Relaxed structures: HgGa4P4Se

In HgGa4P4Se, one P atom in 12 (site 1 of 4) was replaced by As or Sn. All runs used one cell of 30 atoms, in which the atoms and the lattice relaxed.

HgGa4P4Se (Cm), relaxed in r2SCAN (our DFT code):
{"group": "Cm", "cell": {"a": 6.763, "b": 3.905, "c": 16.568, "beta": 97.8}, "sites": [["Ga", "2a", 0.1016, 0.5, 0.8056], ["Ga", "2a", 0.2049, 0, 0.6147], ["Ga", "2a", 0.3079, 0.5, 0.4241], ["Ga", "2a", 0.4111, 0, 0.2342], ["Hg", "2a", 0.0006, 0, 0.9997], ["P", "2a", 0.0538, 0.5, 0.6614], ["P", "2a", 0.1568, 0, 0.4707], ["P", "2a", 0.2597, 0.5, 0.2799], ["P", "2a", 0.4502, 0.5, 0.8515], ["Se", "2a", 0.3631, 0, 0.0876]]}

HgGa4P4Se (Cm), relaxed in PBEsol (our DFT code):
{"group": "Cm", "cell": {"a": 6.746, "b": 3.896, "c": 16.491, "beta": 97.84}, "sites": [["Ga", "2a", 0.0892, 0.5, 0.7662], ["Ga", "2a", 0.1922, 0, 0.576], ["Ga", "2a", 0.295, 0.5, 0.385], ["Ga", "2a", 0.3979, 0, 0.1938], ["Hg", "2a", 0.4993, 0.5, 0.9996], ["P", "2a", 0.0492, 0, 0.1479], ["P", "2a", 0.2407, 0, 0.7205], ["P", "2a", 0.3433, 0.5, 0.5294], ["P", "2a", 0.4461, 0, 0.3384], ["Se", "2a", 0.1374, 0.5, 0.9137]]}

HgGa4P4Se (Cm), relaxed in r2SCAN+D3(BJ)-ATM+SOC (our DFT code):
{"group": "Cm", "cell": {"a": 6.735, "b": 3.889, "c": 16.497, "beta": 97.82}, "sites": [["Ga", "2a", 0.0891, 0.5, 0.766], ["Ga", "2a", 0.1922, 0, 0.576], ["Ga", "2a", 0.2951, 0.5, 0.3852], ["Ga", "2a", 0.3981, 0, 0.1941], ["Hg", "2a", 0.4994, 0.5, 0.0003], ["P", "2a", 0.0494, 0, 0.1481], ["P", "2a", 0.2405, 0, 0.7203], ["P", "2a", 0.3433, 0.5, 0.5293], ["P", "2a", 0.4462, 0, 0.3385], ["Se", "2a", 0.1371, 0.5, 0.9129]]}

HgGa4P4Se (Cm), relaxed in HSE06 (our DFT code):
{"group": "Cm", "cell": {"a": 6.784, "b": 3.916, "c": 16.584, "beta": 97.92}, "sites": [["Ga", "2a", 0.1029, 0.5, 0.8061], ["Ga", "2a", 0.2048, 0, 0.6149], ["Ga", "2a", 0.3076, 0.5, 0.4238], ["Ga", "2a", 0.4108, 0, 0.2336], ["Hg", "2a", 0.0002, 0, 0.0009], ["P", "2a", 0.0538, 0.5, 0.6615], ["P", "2a", 0.1566, 0, 0.4705], ["P", "2a", 0.2595, 0.5, 0.2793], ["P", "2a", 0.4518, 0.5, 0.8522], ["Se", "2a", 0.3618, 0, 0.0866]]}

HgGa4P4Se (Cm), relaxed in HISS (our DFT code):
{"group": "Cm", "cell": {"a": 6.737, "b": 3.888, "c": 16.479, "beta": 97.88}, "sites": [["Ga", "2a", 0.1022, 0.5, 0.8061], ["Ga", "2a", 0.2048, 0, 0.6149], ["Ga", "2a", 0.3078, 0.5, 0.4238], ["Ga", "2a", 0.411, 0, 0.2337], ["Hg", "2a", 0.0007, 0, 0.0009], ["P", "2a", 0.0537, 0.5, 0.6614], ["P", "2a", 0.1566, 0, 0.4704], ["P", "2a", 0.2596, 0.5, 0.2792], ["P", "2a", 0.451, 0.5, 0.8522], ["Se", "2a", 0.3623, 0, 0.0868]]}

As substituting for P (site 1 of 4) in HgGa4P4Se (Cm), 1 in 12, relaxed in r2SCAN (our DFT code):
30
Lattice="-5.8746 -3.3917 -0.0003 5.8752 -3.3927 0.0002 1.9588 1.1309 16.448" pbc="T T T"
Hg -0.003 -0.002 0.105
Se -0.003 -4.49 1.455
Se -1.99 -1.149 1.455
Se 1.985 -1.15 1.455
Ga 0.002 -4.516 3.862
Ga -1.96 -1.132 3.862
Ga 1.965 -1.133 3.862
P -3.917 -2.261 4.605
P 0.003 -2.257 4.609
P 3.922 -2.262 4.609
Ga -3.917 -2.261 6.971
Ga 0.001 -2.259 6.976
Ga 3.919 -2.262 6.976
P -1.959 -3.39 7.735
P 1.959 -3.394 7.735
P 0.003 0.002 7.739
Ga -1.959 -3.391 10.099
Ga 1.959 -3.393 10.099
Ga 0.002 0.001 10.101
P -0.003 -4.52 10.862
P -1.954 -1.128 10.862
P 1.959 -1.136 10.862
Ga -0.042 -4.498 13.227
Ga 1.959 -1.18 13.227
Ga -1.915 -1.106 13.227
As -3.916 -2.261 14.027
P 0.001 -2.261 13.997
P 3.917 -2.262 13.997
Hg -0.003 -2.263 16.431
Hg 3.914 -2.264 16.431

As substituting for P (site 1 of 4) in HgGa4P4Se (Cm), 1 in 12, relaxed in PBEsol (our DFT code):
30
Lattice="-5.8609 -3.3838 0 5.8617 -3.3852 0 1.9537 1.128 16.3704" pbc="T T T"
Hg -0.001 -0.001 0.124
Se -0.002 -4.476 1.427
Se -1.988 -1.148 1.427
Se 1.984 -1.149 1.427
Ga 0.002 -4.505 3.836
Ga -1.956 -1.129 3.836
Ga 1.961 -1.131 3.836
P -3.909 -2.257 4.576
P 0.002 -2.251 4.58
P 3.914 -2.258 4.58
Ga -3.909 -2.257 6.936
Ga 0.001 -2.254 6.942
Ga 3.91 -2.258 6.942
P -1.955 -3.383 7.695
P 1.954 -3.387 7.695
P 0.002 0.001 7.701
Ga -1.955 -3.384 10.055
Ga 1.954 -3.386 10.055
Ga 0.001 0.001 10.058
P -0.004 -4.51 10.813
P -1.95 -1.126 10.813
P 1.954 -1.134 10.813
Ga -0.043 -4.487 13.174
Ga 1.954 -1.179 13.174
Ga -1.911 -1.103 13.174
P 0 -2.256 13.941
P 3.908 -2.257 13.941
As -3.908 -2.256 13.975
Hg -0.002 -2.257 16.363
Hg 3.906 -2.259 16.363

As substituting for P (site 1 of 4) in HgGa4P4Se (Cm), 1 in 12, relaxed in SG4 (VASP):
30
Lattice="-5.8458 -3.3751 -0.0005 5.8468 -3.3767 0.0003 1.9497 1.1257 16.3539" pbc="T T T"
Hg -0.005 -0.003 0.122
Se -0.006 -4.463 1.437
Se 1.979 -1.15 1.437
Se -1.988 -1.148 1.437
Ga 0.005 -4.492 3.842
Ga -1.948 -1.125 3.842
Ga 1.959 -1.126 3.843
P 3.906 -2.251 4.582
P -3.896 -2.249 4.578
P 0.005 -2.244 4.582
Ga -3.899 -2.251 6.932
Ga 3.9 -2.252 6.939
Ga 0.001 -2.248 6.938
P -1.95 -3.374 7.688
P 1.95 -3.378 7.688
P 0.003 0.002 7.694
Ga -1.948 -3.374 10.041
Ga 1.951 -3.376 10.042
Ga 0.003 0.002 10.046
P -0.002 -4.497 10.797
P -1.943 -1.122 10.796
P 1.951 -1.13 10.797
Ga -0.043 -4.474 13.151
Ga 1.95 -1.177 13.152
Ga -1.902 -1.098 13.15
P 3.899 -2.251 13.916
P 0.001 -2.25 13.916
As -3.896 -2.249 13.954
Hg -0.007 -2.253 16.338
Hg 3.892 -2.256 16.338

As substituting for P (site 1 of 4) in HgGa4P4Se (Cm), 1 in 12, relaxed in r2SCAN+D3(BJ)-ATM+SOC (our DFT code):
30
Lattice="-5.8504 -3.3777 -0.0003 5.851 -3.3787 0.0001 1.9507 1.1262 16.3748" pbc="T T T"
Hg -0.003 -0.002 0.105
Se -0.003 -4.472 1.439
Se -1.982 -1.145 1.439
Se 1.977 -1.145 1.439
Ga 0.003 -4.497 3.841
Ga -1.952 -1.127 3.841
Ga 1.958 -1.128 3.841
P -3.901 -2.252 4.581
P 3.906 -2.253 4.585
P 0.003 -2.247 4.584
Ga -3.901 -2.252 6.939
Ga 3.903 -2.253 6.944
Ga 0.001 -2.25 6.944
P -1.951 -3.376 7.7
P 1.952 -3.38 7.7
P 0.003 0.002 7.704
Ga -1.951 -3.377 10.056
Ga 1.951 -3.38 10.056
Ga 0.002 0.001 10.059
P -0.003 -4.501 10.816
P -1.946 -1.123 10.816
P 1.951 -1.131 10.816
Ga -0.042 -4.479 13.174
Ga 1.951 -1.176 13.174
Ga -1.907 -1.101 13.174
P 0 -2.252 13.942
P 3.901 -2.252 13.942
As -3.9 -2.252 13.971
Hg -0.003 -2.254 16.358
Hg 3.897 -2.255 16.358

As substituting for P (site 1 of 4) in HgGa4P4Se (Cm), 1 in 12, relaxed in HSE06 (our DFT code):
30
Lattice="-5.8918 -3.4017 -0.0008 5.8913 -3.4007 0.0004 1.9656 1.1348 16.4599" pbc="T T T"
Hg -1.967 -3.403 0.002
Hg 1.961 -3.403 0.003
Hg -0.003 -0.002 0.122
Se -0.002 -4.503 1.439
Se -1.993 -1.151 1.439
Se 1.991 -1.151 1.439
Ga 0 -4.529 3.854
Ga -1.967 -1.136 3.854
Ga 1.969 -1.136 3.854
P -3.93 -2.269 4.597
P 0.001 -2.263 4.601
P 3.932 -2.268 4.601
Ga -3.928 -2.268 6.972
Ga 0.001 -2.265 6.977
Ga 3.93 -2.267 6.977
P -1.964 -3.399 7.736
P 1.965 -3.402 7.736
P 0.003 0.002 7.74
Ga -1.964 -3.4 10.109
Ga 1.965 -3.402 10.11
Ga 0.003 0.002 10.112
P -0.003 -4.531 10.871
P -1.958 -1.13 10.871
P 1.966 -1.138 10.872
Ga -0.042 -4.509 13.246
Ga 1.966 -1.183 13.247
Ga -1.919 -1.108 13.246
As -3.926 -2.267 14.049
P 0.002 -2.266 14.019
P 3.93 -2.266 14.02

As substituting for P (site 1 of 4) in HgGa4P4Se (Cm), 1 in 12, relaxed in HISS (our DFT code):
30
Lattice="-5.8516 -3.3784 -0.0017 5.8508 -3.3771 0.0008 1.954 1.1282 16.3555" pbc="T T T"
Hg -1.954 -3.38 0.003
Hg 1.946 -3.379 0.003
Hg -0.004 -0.002 0.121
Se -0.002 -4.473 1.432
Se -1.98 -1.143 1.432
Se 1.976 -1.142 1.432
Ga 0.001 -4.497 3.83
Ga -1.953 -1.127 3.83
Ga 1.957 -1.128 3.831
P -3.902 -2.253 4.567
P 3.905 -2.252 4.572
P 0.002 -2.247 4.571
Ga -3.901 -2.252 6.926
Ga 3.904 -2.251 6.933
Ga 0.002 -2.249 6.932
P -1.95 -3.376 7.686
P 1.952 -3.378 7.687
P 0.004 0.002 7.69
Ga -1.95 -3.376 10.044
Ga 1.953 -3.378 10.045
Ga 0.004 0.002 10.047
P -0.002 -4.499 10.801
P -1.943 -1.122 10.801
P 1.953 -1.129 10.802
Ga -0.039 -4.477 13.161
Ga 1.954 -1.173 13.162
Ga -1.905 -1.1 13.161
P 0.003 -2.25 13.929
P 3.904 -2.249 13.93
As -3.897 -2.25 13.958

Sn substituting for P (site 1 of 4) in HgGa4P4Se (Cm), 1 in 12, relaxed in r2SCAN (our DFT code):
30
Lattice="-5.8957 -3.4039 -0.0018 5.8971 -3.4064 0.0009 1.9689 1.1367 16.5883" pbc="T T T"
Hg 0.001 0 0.273
Se -0.004 -4.452 1.514
Se -2.043 -1.179 1.512
Se 2.04 -1.184 1.515
Ga 0.004 -4.516 3.922
Ga -1.977 -1.141 3.92
Ga 1.988 -1.145 3.923
P -3.937 -2.273 4.655
P 0.005 -2.254 4.668
P 3.948 -2.275 4.669
Ga -3.934 -2.271 7.017
Ga 0.003 -2.263 7.037
Ga 3.939 -2.273 7.037
P -1.97 -3.4 7.781
P 1.968 -3.413 7.782
P 0.009 0.005 7.796
Ga -1.971 -3.399 10.148
Ga 1.968 -3.414 10.149
Ga 0.011 0.006 10.159
P -0.018 -4.526 10.913
P 1.969 -1.159 10.914
P -1.945 -1.123 10.913
Ga -0.099 -4.477 13.273
Ga 1.971 -1.254 13.274
Ga -1.858 -1.073 13.273
P 0.003 -2.267 14.104
P 3.935 -2.27 14.104
Sn -3.929 -2.268 14.243
Hg -0.004 -2.27 16.551
Hg 3.93 -2.274 16.551

Sn substituting for P (site 1 of 4) in HgGa4P4Se (Cm), 1 in 12, relaxed in PBEsol (our DFT code):
30
Lattice="-5.8782 -3.3938 -0.002 5.8802 -3.3972 0.001 1.9635 1.1336 16.5096" pbc="T T T"
Hg 0.003 0.002 0.309
Se -0.006 -4.43 1.484
Se -2.043 -1.18 1.482
Se 2.041 -1.187 1.485
Ga 0.005 -4.5 3.895
Ga -1.971 -1.138 3.893
Ga 1.985 -1.143 3.896
P -3.926 -2.267 4.622
P 3.939 -2.27 4.639
P 0.006 -2.245 4.638
Ga -3.923 -2.265 6.98
Ga 0.003 -2.255 7.002
Ga 3.929 -2.267 7.003
P -1.964 -3.39 7.739
P 1.962 -3.404 7.74
P 0.009 0.005 7.758
Ga -1.966 -3.389 10.102
Ga 1.962 -3.405 10.103
Ga 0.011 0.007 10.116
P -0.017 -4.513 10.863
P 1.963 -1.156 10.864
P -1.94 -1.12 10.863
Ga -0.096 -4.465 13.219
Ga 1.966 -1.248 13.22
Ga -1.855 -1.071 13.218
P 0.003 -2.26 14.046
P 3.924 -2.264 14.047
Sn -3.917 -2.262 14.199
Hg -0.005 -2.263 16.477
Hg 3.918 -2.27 16.478

Sn substituting for P (site 1 of 4) in HgGa4P4Se (Cm), 1 in 12, relaxed in SG4 (VASP):
30
Lattice="-5.8611 -3.3839 -0.0022 5.8633 -3.3877 0.0011 1.9582 1.1306 16.4955" pbc="T T T"
Hg 0.003 0.002 0.316
Se -0.008 -4.41 1.495
Se -2.044 -1.18 1.492
Se 2.041 -1.189 1.496
Ga 0.006 -4.486 3.902
Ga -1.964 -1.134 3.899
Ga 1.981 -1.139 3.903
P -3.914 -2.26 4.626
P 3.929 -2.263 4.643
P 0.007 -2.237 4.642
Ga -3.912 -2.259 6.977
Ga 3.918 -2.261 7.001
Ga 0.003 -2.248 7
P -1.959 -3.38 7.733
P 1.957 -3.394 7.734
P 0.009 0.005 7.753
Ga -1.959 -3.378 10.09
Ga 1.958 -3.395 10.091
Ga 0.013 0.007 10.105
P -0.015 -4.5 10.848
P 1.959 -1.151 10.849
P -1.934 -1.117 10.848
Ga -0.097 -4.451 13.197
Ga 1.96 -1.246 13.198
Ga -1.848 -1.067 13.196
P 0.003 -2.254 14.022
P 3.913 -2.258 14.023
Sn -3.906 -2.255 14.188
Hg -0.007 -2.256 16.451
Hg 3.905 -2.266 16.452

Sn substituting for P (site 1 of 4) in HgGa4P4Se (Cm), 1 in 12, relaxed in r2SCAN+D3(BJ)-ATM+SOC (our DFT code):
30
Lattice="-5.8707 -3.3894 -0.0016 5.8723 -3.3922 0.0008 1.9601 1.1317 16.5132" pbc="T T T"
Hg 0.001 0.001 0.285
Se -0.004 -4.429 1.497
Se -2.036 -1.176 1.495
Se 2.034 -1.181 1.498
Ga 0.004 -4.497 3.9
Ga -1.969 -1.137 3.898
Ga 1.98 -1.141 3.901
P -3.921 -2.264 4.629
P 3.931 -2.266 4.643
P 0.005 -2.244 4.643
Ga -3.917 -2.262 6.984
Ga 0.003 -2.253 7.004
Ga 3.922 -2.263 7.005
P -1.962 -3.385 7.744
P 1.96 -3.398 7.745
P 0.009 0.005 7.761
Ga -1.963 -3.385 10.105
Ga 1.959 -3.4 10.105
Ga 0.011 0.006 10.116
P -0.017 -4.507 10.866
P 1.96 -1.154 10.867
P -1.937 -1.119 10.866
Ga -0.097 -4.459 13.219
Ga 1.962 -1.247 13.22
Ga -1.853 -1.07 13.219
P 0.002 -2.258 14.045
P 3.918 -2.261 14.046
Sn -3.913 -2.259 14.191
Hg -0.004 -2.26 16.472
Hg 3.913 -2.265 16.473

Sn substituting for P (site 1 of 4) in HgGa4P4Se (Cm), 1 in 12, relaxed in HSE06 (our DFT code):
30
Lattice="-5.911 -3.4127 -0.0004 5.9105 -3.4118 0.0002 1.971 1.138 16.6193" pbc="T T T"
Hg -0.001 -0.001 0.313
Se -0.002 -4.461 1.503
Se -2.047 -1.182 1.503
Se 2.047 -1.183 1.503
Ga -0.002 -4.527 3.917
Ga 1.989 -1.15 3.918
Ga -1.988 -1.148 3.918
P -3.953 -2.282 4.653
P 0 -2.261 4.665
P 3.952 -2.282 4.666
Ga -3.945 -2.278 7.024
Ga 0 -2.269 7.042
Ga 3.946 -2.277 7.042
P -1.976 -3.408 7.789
P 1.971 -3.419 7.79
P 0.008 0.004 7.804
Ga -1.978 -3.407 10.165
Ga 1.971 -3.421 10.165
Ga 0.009 0.005 10.175
P -0.019 -4.536 10.931
P 1.972 -1.16 10.932
P -1.951 -1.126 10.931
Ga -0.103 -4.488 13.299
Ga 1.972 -1.257 13.299
Ga -1.867 -1.078 13.299
P 0.001 -2.273 14.152
P 3.942 -2.274 14.152
Sn -3.94 -2.275 14.304
Hg -0.001 -2.275 16.611
Hg 3.94 -2.275 16.612
